Relaxed structures: Al0.125Ga0.875As0.875Sb0.125/In0.125Ga0.875As on GaAs0.875Sb0.125(001)

Each layer is strained to the substrate's lattice, and an alloy is one quasirandom cell.

Bulk In0.125Ga0.875As, strained in its (001) plane (In0.125Ga0.875As), relaxed in r2SCAN+rVV10:
{"group": "C2", "cell": {"a": 11.416, "b": 11.416, "c": 11.41, "beta": 90.0}, "sites": [["As", "2a", 0, 0.2501, 0], ["As", "2a", 0, 0.7384, 0], ["As", "2b", 0, 0.2517, 0.5], ["As", "2b", 0, 0.7499, 0.5], ["As", "4c", 0.0011, 0.499, 0.2522], ["As", "4c", 0.0056, 0.0056, 0.2573], ["As", "4c", 0.244, 0.2451, 0.2594], ["As", "4c", 0.2445, 0.5059, 0.9924], ["As", "4c", 0.2492, 0.4992, 0.498], ["As", "4c", 0.25, 0.2498, 0.7499], ["Ga", "4c", 0.1231, 0.375, 0.8727], ["Ga", "4c", 0.1233, 0.375, 0.3772], ["Ga", "4c", 0.1248, 0.6229, 0.6225], ["Ga", "4c", 0.1249, 0.1273, 0.1278], ["Ga", "4c", 0.1249, 0.127, 0.623], ["Ga", "4c", 0.1252, 0.6227, 0.1267], ["Ga", "4c", 0.127, 0.8749, 0.3771], ["In", "4c", 0.1271, 0.8755, 0.8731]]}

A superlattice of the two layers (3 Al, 46 As, 41 Ga, 4 In and 2 Sb atoms), relaxed in r2SCAN:
96
Lattice="8.0723 0 0 0 8.0723 0 0 0 34.26" pbc="T T T"
Al 0.007 8.053 0.742
Ga 4.029 8.054 0.748
Ga 0.019 4.055 0.769
Ga 4.018 4.054 0.811
As 2.017 8.049 2.141
As 6.054 0.002 2.151
As 6.06 4.034 2.176
As 2.011 4.054 2.211
Ga 2.015 1.986 3.554
Ga 6.054 2.014 3.586
Ga 2.027 6.083 3.58
Ga 6.044 6.058 3.571
As 0.006 6.077 4.945
As 0.015 1.996 4.98
As 4.017 1.997 4.982
As 4.028 6.072 4.993
Ga 0.075 4.062 6.316
Ga 4.035 0 6.439
Ga 3.948 4.033 6.357
Ga 8.071 8.046 6.398
Sb 6.067 4.044 7.844
As 1.991 4.058 7.824
As 6.077 8.045 7.837
As 1.994 8.053 7.827
Al 1.911 2.016 9.19
Ga 6.16 1.912 9.295
Ga 2.01 6.062 9.287
Ga 6.059 6.139 9.372
Sb 4.019 1.99 10.723
As 4.017 6.094 10.742
As 0.031 1.993 10.755
As 0.019 6.077 10.755
Ga 8.07 4.04 12.148
Ga 4.044 4.124 12.176
Al 0.02 8.07 12.196
Ga 4.014 7.997 12.273
As 2.028 4.046 13.557
As 6.048 4.057 13.573
As 6.07 8.057 13.621
As 1.998 8.064 13.651
Ga 6.031 2.041 14.995
Ga 2.04 2.051 15.004
Ga 2.015 6.023 14.997
Ga 6.056 6.037 15.025
As 8.071 2.12 16.363
As 0.019 5.962 16.374
As 4.014 6.046 16.42
As 4.036 2.024 16.454
In 0.024 0.001 17.858
Ga 0.019 4.047 17.862
Ga 4.019 4.054 17.859
Ga 4.011 8.052 17.852
As 6.055 4.126 19.225
As 2.021 4.034 19.316
As 5.958 7.979 19.299
As 2.111 0.007 19.395
Ga 2.041 2.036 20.775
In 6.039 2.036 20.754
Ga 2.034 6.041 20.761
Ga 6.038 6.037 20.751
As 0.088 2.018 22.243
As 4.038 6.04 22.186
As 8.071 6.054 22.161
As 3.953 2.027 22.274
Ga 0.015 4.052 23.61
Ga 4.023 4.052 23.616
Ga 0.015 8.056 23.612
Ga 4.022 8.053 23.619
As 6.055 -0.001 25.016
As 6.043 4.038 24.996
As 2.031 4.051 25.016
As 2.018 8.059 25.037
Ga 2.034 2.033 26.419
Ga 6.039 2.032 26.419
Ga 2.032 6.043 26.419
Ga 6.038 6.042 26.418
As 0.002 2.105 27.786
As 0.011 5.973 27.767
As 4.02 6.058 27.845
As 4.035 2.015 27.867
Ga 0.023 4.053 29.257
Ga 4.021 4.051 29.263
In 0.022 8.063 29.286
Ga 4.017 8.057 29.282
As 6.059 4.124 30.623
As 2.023 4.037 30.716
As 5.959 7.98 30.733
As 2.114 0.006 30.82
Ga 2.043 2.047 32.186
In 6.041 2.049 32.173
Ga 2.036 6.031 32.174
Ga 6.037 6.019 32.162
As 4.04 6.022 33.605
As 8.068 6.046 33.568
As 0.094 2.024 33.658
As 3.952 2.046 33.694
